Relaxed structures: amorphous SiO2/HfO2 with an oxide layer of 50% B and 50% Ge

Each slab has the added oxide between SiO2 below and HfO2 above. Learned potentials melted, quenched and relaxed it. DFT then relaxed only its middle, for up to 12 steps.

A slab (B4Ge4Hf24O110Si24), relaxed in r2SCAN:
166
Lattice="10.5 0 0 0 10.5 0 0 0 29" pbc="T T F"
O 4.412 6.795 5.337
O 7.144 5.593 5.438
O 6.762 8.245 5.477
O 9.366 8.758 5.485
O 7.743 0.365 5.671
O 1.712 7.989 5.667
O 9.973 4.476 5.92
O 1.966 5.513 5.873
Si 6.051 6.814 5.852
Si 2.872 6.86 6.058
Si 7.913 9.271 6.066
O 7.751 3.126 6.216
Si 8.308 4.665 6.242
O 5.55 1.588 6.347
Si 0.274 8.526 6.305
Si 7.18 1.645 6.546
Si 0.908 4.649 6.779
O 0.64 10.018 6.796
O 3.124 0.401 6.897
O 1.903 3.441 7.302
Si 4.538 0.977 7.465
O 5.881 6.712 7.464
O 10.245 7.582 7.505
O 8.402 5.485 7.639
O 3.268 7.054 7.635
O 7.734 9.245 7.714
Si 1.796 0.036 7.767
O 4.245 4.676 7.84
O 7.498 1.3 8.124
O 0.429 5.288 8.211
Si 4.544 6.226 8.222
Si 3.195 3.532 8.314
Si 9.655 6.299 8.29
O 5.365 10.351 8.315
O 4.045 2.17 8.423
O 1.057 1.199 8.662
Si 6.973 10.341 8.673
O 2.264 9.379 8.813
O 10.332 3.136 9.338
O 2.445 4.137 9.602
Si 0.857 4.256 9.797
O 4.845 6.327 9.76
O 9.308 6.641 9.801
Si 0.334 1.669 10.08
O 7.214 10.269 10.24
Si 1.854 9.094 10.361
O 9.399 1.137 10.545
O 0.963 7.782 10.593
O 9.375 9.135 10.766
O 1.308 0.108 10.956
Si 9.868 7.631 10.993
O 0.551 4.945 11.206
Si 8.537 10.444 11.21
O 1.171 2.482 11.281
Si 5.08 5.908 11.31
O 3.84 1.191 11.429
O 3.042 9.154 11.465
O 4.047 4.686 11.7
O 6.417 5.023 11.792
B 5.129 0.943 11.897
O 4.964 7.37 11.948
Si 2.691 0.194 11.961
O 5.931 2.057 12.03
O 5.507 10.164 12.192
Si 0.748 3.703 12.328
O 7.287 8.181 12.432
Ge 5.38 3.694 12.455
O 9.438 7.203 12.472
Si 5.738 8.603 12.669
O 8.303 0.171 12.779
O 9.864 3.327 13.007
B 8.389 7.819 13.203
O 1.866 3.964 13.391
O 2.552 0.433 13.523
O 4.875 3.66 14.101
O 5.208 8.569 14.161
O 3.201 6.392 14.309
Ge 7.831 0.636 14.459
O 8.043 2.365 14.462
O 8.462 8.097 14.494
O 0.591 9.595 14.525
Si 9.473 3.097 14.58
Hf 3.182 4.44 14.777
Si 1.987 10.24 14.898
Ge 3.956 7.765 15.034
O 9.196 4.551 15.206
O 6.439 0.196 15.353
O 0.087 2.273 15.391
O 2.97 9.114 15.536
O 0.131 6.93 15.747
O 8.888 0.129 15.811
Hf 9.859 8.768 15.857
O 1.946 0.84 16.118
O 2.093 3.315 16.199
B 1.173 2.185 16.313
O 4.951 7.165 16.347
Ge 9.781 5.617 16.411
O 3.861 5.021 16.593
B 4.83 5.911 16.865
Hf 7.314 0.092 17.305
O 8.512 8.642 17.536
O 8.484 5.927 17.552
O 0.455 9.239 17.584
O 6.407 1.745 17.748
O 0.319 5.047 17.704
O 0.851 2.07 17.781
O 5.791 5.634 17.809
O 6.046 9.083 17.921
Hf 2.115 4.118 18.227
Hf 7.087 7.3 18.239
Hf 2.011 10.441 18.195
O 2.962 8.791 18.655
O 8.823 0.471 18.812
O 3.77 0.641 18.9
O 3.805 3.367 18.938
O 2.899 5.756 18.974
Hf 5.283 2.003 19.314
Hf 9.858 8.885 19.304
Hf 9.945 2.065 19.376
O 8.868 3.672 19.363
Hf 9.69 5.511 19.44
Hf 4.688 9.231 19.433
Hf 4.684 5.247 19.525
O 8.405 7.253 19.725
O 0.785 0.151 19.827
O 0.439 7.253 19.796
O 5.654 7.252 19.811
O 0.904 3.764 19.876
O 6.046 0.211 19.999
O 6.052 3.783 19.99
O 10.033 1.993 21.527
O 4.779 5.494 21.549
O 10.032 5.492 21.527
O 10.032 8.992 21.527
O 4.779 1.994 21.551
O 4.778 8.993 21.55
O 2.061 1.986 21.736
O 7.306 1.996 21.734
O 2.06 5.488 21.733
O 7.306 5.493 21.735
O 2.061 8.989 21.736
O 7.304 8.994 21.737
Hf 0.947 0.238 22.015
Hf 6.191 0.244 22.032
Hf 0.947 3.737 22.012
Hf 6.191 3.743 22.033
Hf 0.946 7.239 22.012
Hf 6.191 7.242 22.032
Hf 3.526 1.987 23.134
Hf 8.783 1.992 23.114
Hf 3.526 5.487 23.131
Hf 8.783 5.491 23.114
Hf 3.527 8.987 23.134
Hf 8.782 8.992 23.114
O 4.822 0.241 23.506
O 7.635 0.245 23.549
O 10.074 0.242 23.482
O 2.379 3.738 23.549
O 4.822 3.741 23.508
O 10.077 3.739 23.483
O 4.822 7.239 23.507
O 7.637 7.242 23.549
O 10.076 7.243 23.481
O 2.378 0.237 23.555
O 7.637 3.744 23.55
O 2.378 7.237 23.55

A slab (B4Ge4Hf24O110Si24), relaxed in r2SCAN:
166
Lattice="10.5 0 0 0 10.5 0 0 0 29" pbc="T T F"
O 4.008 6.889 5.288
O 0.987 2.714 5.426
O 1.86 5.415 5.415
O 1.375 8.033 5.472
O 0.278 0.039 5.619
O 5.607 4.732 5.659
O 6.736 7.254 5.673
O 9.162 8.438 5.826
Si 2.464 6.873 5.885
O 5.872 1.86 6.009
Si 0.933 4.253 6.048
Si 5.41 6.345 5.983
Si 0.179 8.973 6.125
O 9.908 4.815 6.153
Si 1.073 1.298 6.278
O 6.916 9.828 6.272
O 2.594 0.757 6.499
Si 6.163 3.413 6.476
O 7.766 3.491 6.495
Si 7.649 8.38 6.464
Si 6.219 0.589 7.006
Si 8.824 4.387 7.294
O 2.664 7.051 7.505
O 1.383 4.031 7.577
O 5.21 6.527 7.581
O 4.829 0.07 7.702
O 0.377 8.959 7.724
O 0.527 1.597 7.808
Si 3.307 0.58 7.954
O 5.564 3.476 7.977
O 8.032 5.595 7.974
O 7.292 1.156 8.118
O 7.77 8.082 8.074
Si 3.836 6.4 8.432
O 9.531 3.603 8.534
O 3.392 2.081 8.577
Si 0.557 3.048 8.556
O 3.46 4.846 8.555
Si 4.21 3.451 8.84
O 2.446 10.055 8.916
Si 7.952 6.807 9.038
Si 1.036 9.321 9.155
Si 7.46 1.019 9.768
O 9.309 6.948 9.892
O 4.121 7.055 9.867
O 1.246 7.964 9.992
O 1.105 2.92 10.077
O 6.732 6.565 10.067
O 0.145 10.24 10.132
O 4.813 3.541 10.293
O 0.968 5.446 10.257
O 7.952 10.006 10.267
O 8.853 1.687 10.37
Si 0.253 6.855 10.597
O 6.263 1.493 10.773
Si 9.325 0.19 10.903
Si 5.375 6.841 10.882
Si 1.293 4.129 11.136
Si 4.378 4.133 11.693
O 2.783 4.169 11.732
O 5.477 8.167 11.782
O 5.008 5.605 11.891
O 0.11 6.988 12.21
Si 5.756 1.648 12.321
O 9.46 0.033 12.496
O 0.352 4.158 12.461
O 4.777 0.388 12.584
O 4.993 3.048 12.707
B 5.671 8.174 13.12
Ge 0.477 5.72 13.36
O 6.904 1.608 13.453
O 6.563 7.37 13.752
B 4.557 10.291 13.798
O 2.072 5.923 13.985
O 4.888 8.964 13.957
Si 9.786 0.11 14.084
O 0.737 0.908 14.176
O 9.572 5.547 14.411
O 2.535 3.163 14.644
O 8.085 3.673 14.613
Si 7.583 2.12 14.833
B 9.296 4.251 14.79
O 9.67 9.175 14.791
O 4.069 0.466 14.858
O 8.833 1.103 14.961
Ge 1.016 2.386 15.038
Hf 3.389 5.246 15.348
O 10.312 3.546 15.407
Ge 6.246 7.628 15.49
O 4.833 6.593 15.706
O 6.991 9.179 15.839
Hf 3.685 1.967 16.026
O 4.578 3.676 16.022
O 6.686 2.088 16.175
Hf 8.818 8.743 16.567
O 1.686 1.976 16.681
O 2.157 5.728 16.721
O 7.437 6.886 16.678
O 0.309 9.788 17.05
B 1.33 9.452 17.678
O 10.017 7.435 17.834
O 4.337 1.587 17.945
Hf 6.069 2.866 17.912
O 9.683 1.501 17.981
O 10.166 4.474 18.119
O 5.164 7.928 18.152
O 4.946 4.719 18.255
Hf 0.995 5.991 18.252
Hf 6.276 6.283 18.321
O 2.361 9.053 18.302
O 7.391 4.348 18.426
O 8.275 9.462 18.446
Hf 0.766 2.571 18.484
O 1.98 4.164 18.984
O 7.006 1.695 19.173
O 2.057 1.384 19.43
Hf 8.74 0.854 19.491
O 2.53 6.602 19.457
Hf 3.843 8.185 19.52
Hf 8.908 4.694 19.645
O 7.754 6.602 19.628
Hf 9.188 8.079 19.639
Ge 3.768 1.249 19.723
Hf 3.655 4.81 19.743
O 10.263 6.293 20.138
O 4.457 10.117 20.064
O 4.561 2.842 20.154
O 9.884 2.856 20.154
O 4.958 6.436 20.201
O 10.049 9.834 20.222
O 3.617 1.145 21.814
O 8.868 1.149 21.803
O 3.617 4.645 21.814
O 8.871 4.651 21.8
O 3.613 8.152 21.815
O 8.867 8.159 21.8
O 0.899 1.15 22.006
O 6.145 1.147 22.008
O 0.9 4.647 22.002
O 6.145 4.65 22
O 6.143 8.15 22.001
O 0.896 8.151 22.007
Hf 5.032 2.898 22.294
Hf 10.285 2.897 22.285
Hf 5.031 6.399 22.295
Hf 10.286 6.399 22.283
Hf 5.029 9.898 22.297
Hf 10.283 9.901 22.288
Hf 2.369 1.146 23.4
Hf 7.623 1.147 23.391
Hf 2.368 4.644 23.398
Hf 7.622 4.65 23.385
Hf 2.367 8.148 23.401
Hf 7.62 8.15 23.386
O 1.221 2.899 23.821
O 3.665 2.894 23.77
O 6.476 2.902 23.816
O 8.916 2.9 23.756
O 1.223 6.396 23.816
O 3.666 6.397 23.77
O 6.477 6.401 23.814
O 8.918 6.402 23.753
O 1.221 9.899 23.821
O 3.665 9.897 23.776
O 6.475 9.896 23.819
O 8.916 9.901 23.763

A slab (B4Ge4Hf24O110Si24), relaxed in r2SCAN:
166
Lattice="10.5 0 0 0 10.5 0 0 0 29" pbc="T T F"
O 7.545 0.778 5.229
O 10.329 0.141 5.345
O 1.851 8.677 5.457
O 4.796 1.503 5.573
O 2.276 0.732 5.723
O 6.737 3.185 5.741
O 2.401 5.958 5.675
Si 8.825 0.057 5.957
Si 6.364 1.635 5.986
O 4.416 7.71 5.958
O 8.548 8.969 5.952
Si 2.773 7.508 6.11
Si 1.202 10.078 6.05
O 2.776 3.269 6.233
O 6.147 5.694 6.153
Si 3.366 1.736 6.34
Si 2.027 4.667 6.643
O 0.393 4.509 6.689
Si 6.69 4.343 6.853
O 9.346 6.672 6.894
Si 5.548 6.995 6.914
Si 8.456 7.984 7.218
O 8.212 4.478 7.396
O 6.854 7.806 7.426
O 8.913 0.657 7.49
Si 9.656 5.201 7.504
O 6.475 1.238 7.568
O 0.888 9.844 7.641
O 2.497 7.604 7.71
O 3.584 1.217 7.855
O 5.593 3.934 7.996
O 2.55 5.073 8.131
O 4.798 6.534 8.275
O 9.142 8.653 8.523
Si 7.773 1.135 8.552
Si 3.217 6.475 8.621
Si 0.05 9.358 8.943
O 10.115 5.268 9.052
O 7.696 2.603 9.19
Si 6.133 3.126 9.396
Si 3.567 1.363 9.455
O 0.624 7.888 9.534
O 5.053 1.951 9.605
O 7.63 0.002 9.659
O 5.448 9.047 9.876
O 2.495 2.396 10.079
Si 10.344 6.559 10.111
O 10.452 10.427 10.136
O 3.189 6.992 10.224
O 3.313 0.068 10.397
Si 6.563 9.972 10.729
O 8.934 6.958 10.78
O 6.248 3.56 10.96
O 3.07 4.621 10.999
Ge 4.736 7.98 11.041
O 0.887 6.069 11.285
O 6.02 0.725 11.549
Si 2.854 3.107 11.51
Si 2.461 6.008 11.475
O 7.119 8.776 11.654
O 5.37 6.568 11.783
O 1.555 9.272 11.812
Si 0.146 10.077 11.754
Si 2.941 10.087 11.941
Si 5.807 2.31 12.002
Si 8.456 7.91 12.037
O 4.223 2.574 12.162
O 4.088 8.993 12.288
O 9.543 9.066 12.268
O 0.181 0.905 12.649
O 1.696 3.011 12.607
O 3.215 6.394 12.835
B 4.605 6.142 12.905
O 2.705 0.671 13.101
O 8.187 7.026 13.303
O 6.598 2.284 13.371
Si 1.398 1.646 13.491
O 8.008 4.152 13.466
O 5.24 5.557 13.899
B 7.698 2.916 13.953
Hf 7.199 5.707 14.355
O 1.111 1.918 15.006
O 8.313 2.292 14.98
O 6.867 7.061 15.869
O 7.54 4.611 16.042
O 3.091 3.01 16.285
O 6.512 9.446 16.28
O 10.268 3.766 16.428
Ge 8.591 3.147 16.529
B 6.313 8.169 16.537
O 5.824 1.836 16.679
Ge 1.324 2.768 16.67
O 10.336 8.85 16.809
Ge 4.596 2.937 17.16
B 0.742 8.109 17.446
O 8.469 1.687 17.6
O 5.158 4.602 17.604
O 5.652 7.659 17.645
O 1.101 1.371 17.747
Hf 6.863 5.843 17.672
O 0.918 6.755 17.692
Hf 6.783 0.326 17.75
O 1.378 3.875 18.246
O 8.375 4.11 18.267
O 8.574 6.675 18.276
O 1.525 8.914 18.342
Hf 10.348 10.308 18.424
O 8.394 9.64 18.481
Hf 10.23 5.188 18.575
O 5.072 10.084 18.766
O 4.481 2.621 18.892
O 3.473 6.457 19.536
O 6.082 6.208 19.56
Hf 4.953 8.031 19.619
O 6.802 1.226 19.654
Hf 4.735 4.633 19.721
O 10.044 1.347 19.798
Hf 1.371 2.472 19.792
Hf 8.299 2.572 19.76
Hf 1.732 7.509 19.824
Hf 8.571 8.012 19.79
O 10.413 6.51 20.049
Hf 4.66 1.021 20.114
O 2.738 1.067 20.113
O 10.131 3.845 20.23
O 10.236 9.091 20.199
O 6.586 3.783 20.34
O 6.724 8.737 20.348
O 2.985 3.897 20.409
O 3.223 8.879 20.364
O 1.393 2.505 21.937
O 4.894 2.505 21.934
O 8.396 2.506 21.932
O 1.386 7.756 21.929
O 4.895 7.755 21.929
O 8.405 7.756 21.929
O 1.391 5.031 22.125
O 4.892 5.029 22.126
O 8.393 5.032 22.121
O 1.393 10.283 22.123
O 4.894 10.28 22.125
O 8.396 10.283 22.12
Hf 3.14 3.915 22.419
Hf 6.644 3.916 22.416
Hf 10.141 3.914 22.417
Hf 3.141 9.169 22.412
Hf 6.646 9.167 22.411
Hf 10.144 9.164 22.414
Hf 1.393 1.249 23.519
Hf 8.396 1.25 23.514
Hf 4.894 1.252 23.516
Hf 1.39 6.503 23.513
Hf 4.893 6.502 23.513
Hf 8.395 6.502 23.512
O 3.143 0.103 23.94
O 6.645 0.103 23.939
O 10.143 0.099 23.942
O 3.143 2.545 23.892
O 6.645 2.544 23.887
O 10.139 2.542 23.89
O 3.142 5.356 23.941
O 6.644 5.354 23.939
O 10.14 5.351 23.941
O 3.139 7.795 23.881
O 6.646 7.795 23.881
O 10.144 7.794 23.892

A slab (B4Ge4Hf24O110Si24), relaxed in r2SCAN:
166
Lattice="10.5 0 0 0 10.5 0 0 0 29" pbc="T T F"
O 3.939 5.173 5.312
O 6.318 6.711 5.29
O 1.421 1.264 5.543
O 8.316 8.392 5.468
O 9.181 1.003 5.61
O 1.202 4.577 5.608
O 3.978 0.631 5.744
O 0.269 9.429 5.744
O 8.992 4.563 5.806
O 10.44 6.802 5.816
O 5.67 9.144 5.776
O 6.534 1.057 5.968
Si 5.37 5.598 5.981
Si 0.126 0.5 6.127
O 6.305 4.277 6.138
Si 6.825 8.054 6.051
Si 2.709 4.539 6.2
Si 9.786 8.22 6.174
Si 10.389 5.257 6.289
Si 5.329 0.082 6.419
Si 2.78 1.459 6.412
O 3.137 3.019 6.497
Si 7.97 1.132 6.691
Si 7.769 4.099 6.796
O 8.038 2.604 7.326
O 4.993 6.322 7.382
O 2.613 5.385 7.584
O 0.086 0.824 7.739
O 7.034 8.044 7.68
O 9.595 8.329 7.79
O 8.042 10.459 7.803
O 2.591 0.856 7.913
O 10.423 5.112 7.923
O 5.168 0.045 8.042
O 7.86 4.992 8.146
Si 3.793 6.082 8.425
Si 8.206 8.943 8.368
Si 1.27 0.757 8.84
Si 9.235 4.966 9.015
O 3.396 7.536 9.051
Si 4.937 0.476 9.539
O 0.932 9.889 9.633
O 4.249 5.225 9.744
O 1.343 1.928 9.948
O 9.359 3.59 9.886
O 4.404 1.934 9.983
O 8.174 8.849 9.961
O 3.726 10.03 10.04
O 9.079 6.142 10.119
O 6.428 0.378 10.176
Si 3.524 8.47 10.366
O 6.554 5.707 10.927
Si 5.05 5.154 11.16
Si 0.987 9.476 11.205
O 4.827 8.211 11.306
O 2.158 8.353 11.251
Si 8.079 5.93 11.397
Si 9.161 3.211 11.464
Si 8.494 8.799 11.541
Si 6.933 0.833 11.647
Si 1.409 1.874 11.579
O 8.039 2.03 11.615
Si 4.431 2.275 11.584
O 5.207 3.657 11.689
O 10.085 8.909 11.746
O 1.296 0.325 12.054
O 2.885 2.366 12.094
O 0.109 2.739 12.066
O 8.624 4.597 12.179
O 8.056 7.358 12.191
O 7.654 10 12.271
O 5.493 1.248 12.352
O 4.323 5.86 12.427
Hf 4.713 7.613 13.138
O 3.131 8.413 13.835
O 6.049 8.268 14.603
O 6.487 6.02 15.142
Ge 2.934 9.29 15.34
O 0.982 2.398 15.387
B 6.669 7.323 15.428
O 1.409 10.057 15.459
O 4.259 10.411 15.528
O 0.252 4.633 15.818
B 1.187 3.634 15.958
O 8.389 4.129 15.988
B 9.465 5.04 15.991
O 9.225 6.359 16.25
Ge 0.826 0.956 16.357
Ge 6.772 4.746 16.391
Hf 5.83 9.61 16.401
O 9.655 0.567 16.475
O 3.223 8.014 16.518
O 2.338 3.888 16.64
O 5.317 3.882 16.576
O 7.163 7.913 16.568
O 7.113 0.301 17.004
O 7.046 5.58 17.941
O 1.504 1.101 17.976
Hf 3.781 3.8 17.957
Hf 8.595 7.147 17.966
Hf 8.695 0.706 18.158
O 5.143 8.959 18.153
O 9.512 8.985 18.329
O 7.516 2.531 18.355
O 9.88 2.485 18.385
O 4.367 5.752 18.375
Hf 3.505 7.58 18.404
O 4.596 2.084 18.494
O 9.535 5.352 18.639
O 1.655 6.988 18.916
Ge 8.727 3.744 19.055
O 2.617 9.26 19.325
O 1.962 3.93 19.391
O 7.256 7.478 19.589
Hf 0.95 2.114 19.697
Hf 0.491 9.069 19.744
O 7.117 0.349 19.761
Hf 6.055 2.238 19.755
Hf 0.704 5.518 19.842
Hf 5.951 5.69 19.775
Hf 6.137 9.128 19.906
B 3.137 10.383 19.953
O 10.028 0.369 20.121
O 4.815 3.973 20.229
O 7.342 4.117 20.155
O 4.483 0.055 20.28
O 4.71 7.434 20.296
O 2.22 0.721 20.434
O 10.035 3.764 20.41
O 10.093 7.368 20.351
O 0.66 2.136 21.953
O 5.91 2.137 21.955
O 0.66 5.645 21.951
O 5.91 5.642 21.955
O 0.662 9.143 21.952
O 5.911 9.143 21.955
O 3.383 2.146 22.149
O 8.632 2.147 22.149
O 3.383 5.645 22.15
O 8.632 5.646 22.147
O 3.383 9.145 22.148
O 8.634 9.144 22.148
Hf 4.499 0.395 22.438
Hf 9.749 0.396 22.436
Hf 4.497 3.896 22.441
Hf 9.746 3.897 22.438
Hf 4.498 7.397 22.438
Hf 9.748 7.396 22.436
Hf 1.912 2.143 23.537
Hf 7.163 2.143 23.539
Hf 1.912 5.644 23.537
Hf 7.163 5.645 23.539
Hf 1.912 9.144 23.537
Hf 7.164 9.144 23.538
O 0.619 0.395 23.909
O 5.87 0.396 23.911
O 0.62 3.897 23.907
O 5.87 3.894 23.913
O 0.619 7.397 23.909
O 5.87 7.398 23.911
O 3.06 0.395 23.962
O 8.311 0.394 23.961
O 3.06 3.894 23.965
O 8.311 3.896 23.965
O 3.06 7.394 23.963
O 8.312 7.393 23.963

A slab (B4Ge4Hf24O110Si24), relaxed in r2SCAN:
166
Lattice="10.5 0 0 0 10.5 0 0 0 29" pbc="T T F"
O 1.486 5.811 5.186
O 2.027 2.975 5.441
O 1.448 0.438 5.479
O 0.643 8.482 5.542
O 9.312 0.175 5.86
O 3.98 1.221 5.857
O 10.128 4.132 5.938
Si 1.259 4.335 5.899
O 6.756 0.891 6.022
Si 1.515 7.2 6.095
O 5.111 9.277 6.103
Si 0.287 9.986 6.101
Si 2.407 1.551 6.175
O 3.102 7.544 6.308
Si 5.26 0.381 6.428
Si 8.188 0.898 6.834
Si 4.492 8.036 6.986
O 7.865 5.227 7.115
O 8.543 2.497 7.161
Si 9.067 4.085 7.194
O 5.612 6.841 7.182
O 1.867 4.511 7.402
O 0.76 6.857 7.501
O 0.387 9.993 7.724
O 2.063 1.444 7.805
O 5.217 0.581 8.028
Si 6.961 6.324 7.98
O 8.077 10.421 8.18
Si 0.943 5.465 8.322
O 10.018 4.666 8.445
O 7.754 7.709 8.413
O 4.125 8.691 8.443
Si 0.948 0.635 8.726
Si 7.736 9.16 9.123
Si 4.861 9.972 9.136
O 10.249 1.627 9.185
O 6.592 5.376 9.264
O 6.261 9.428 9.749
O 8.296 3.266 9.769
O 1.559 5.794 9.805
O 1.501 0.044 10.088
O 4.006 0.045 10.348
O 8.798 9.162 10.329
Si 9.386 2.244 10.405
Si 7.25 4.361 10.359
Si 2.659 0.19 11.197
O 6.231 3.508 11.249
O 8.597 1.113 11.289
Si 1.572 6.345 11.348
O 10.396 3.011 11.399
O 8.055 5.347 11.419
O 0.635 7.661 11.501
Si 8.676 10.026 11.695
O 3.039 6.821 11.907
O 2.659 1.561 12.018
O 5.424 6.102 12.194
O 0.827 5.266 12.302
O 2.257 9.581 12.285
O 5.06 8.731 12.412
B 5.965 9.787 12.424
O 5.558 0.588 12.467
O 7.337 9.563 12.468
Si 0.839 8.829 12.586
O 10.023 9.769 12.552
Si 0.232 3.837 12.739
Ge 6.995 5.707 12.745
Si 4.398 7.253 12.74
Hf 5.838 2.493 12.957
O 4.111 3.36 13.079
Si 2.829 2.466 13.343
O 1.429 3.178 13.588
O 7.567 7.051 13.683
O 9.482 3.699 13.753
O 6.999 4.242 13.829
O 1.14 8.313 14.106
O 4.274 7.167 14.35
O 3.017 1.766 14.853
O 5.737 1.926 14.851
Si 8.347 4.03 14.859
O 1.051 0.503 14.962
Si 8.025 6.914 15.22
Ge 1.837 9.453 15.223
O 8.742 5.493 15.424
O 3.606 9.645 15.414
B 1.702 1.597 15.468
O 8.991 8.148 15.587
O 7.965 3.048 16.03
Hf 4.941 8.075 16.03
Hf 4.739 0.878 16.081
O 6.724 6.943 16.233
O 6.059 9.729 16.271
O 1.341 2.391 16.454
O 1.347 9.149 16.824
B 9.204 8.263 16.938
O 6.041 1.361 17.576
O 1.871 6.972 17.554
O 9.169 9.444 17.581
O 3.564 1.372 17.785
O 9.261 7.156 17.757
B 1.503 8.26 17.836
O 5.965 4.689 17.865
O 4.357 7.976 17.858
Hf 7.243 3.024 17.974
Hf 7.289 10.187 18
O 3.192 4.561 18.195
O 8.461 4.637 18.239
Hf 2.018 2.657 18.327
Hf 7.21 6.284 18.333
O 8.455 1.346 18.364
O 0.859 4.319 18.689
O 6.962 8.278 18.657
Ge 1.986 5.827 18.888
O 1.071 8.727 19.04
O 0.68 1.539 19.261
Hf 4.638 1.183 19.605
Hf 4.713 4.607 19.555
Hf 9.816 8.146 19.599
O 6.081 10.243 19.648
O 5.902 2.884 19.666
Hf 9.742 4.783 19.73
Hf 5.053 8.377 19.694
Ge 9.572 1.239 19.805
O 5.798 6.352 19.804
O 0.529 6.399 19.888
O 3.291 2.798 20.092
O 3.248 6.261 20.098
O 8.515 6.444 20.117
O 3.645 9.898 20.116
O 8.932 10.035 20.124
O 8.866 2.896 20.191
O 4.554 1.158 21.78
O 9.8 1.168 21.768
O 4.557 4.661 21.777
O 9.802 4.665 21.771
O 4.558 8.153 21.783
O 9.805 8.162 21.772
O 2.027 1.153 21.964
O 7.273 1.168 21.972
O 2.027 4.653 21.966
O 7.275 4.67 21.977
O 2.031 8.152 21.971
O 7.276 8.165 21.975
Hf 3.143 2.905 22.257
Hf 8.389 2.918 22.256
Hf 3.145 6.401 22.261
Hf 8.391 6.417 22.261
Hf 3.143 9.904 22.262
Hf 8.388 9.917 22.255
Hf 0.553 1.156 23.352
Hf 5.805 1.163 23.365
Hf 0.555 4.654 23.355
Hf 5.804 4.663 23.367
Hf 0.556 8.154 23.356
Hf 5.806 8.161 23.37
O 4.511 2.913 23.734
O 9.761 2.913 23.728
O 4.508 6.405 23.743
O 9.759 6.411 23.734
O 4.507 9.91 23.741
O 9.758 9.917 23.726
O 1.703 2.902 23.779
O 6.953 2.914 23.787
O 1.7 6.401 23.78
O 6.953 6.417 23.793
O 1.698 9.903 23.779
O 6.95 9.915 23.785
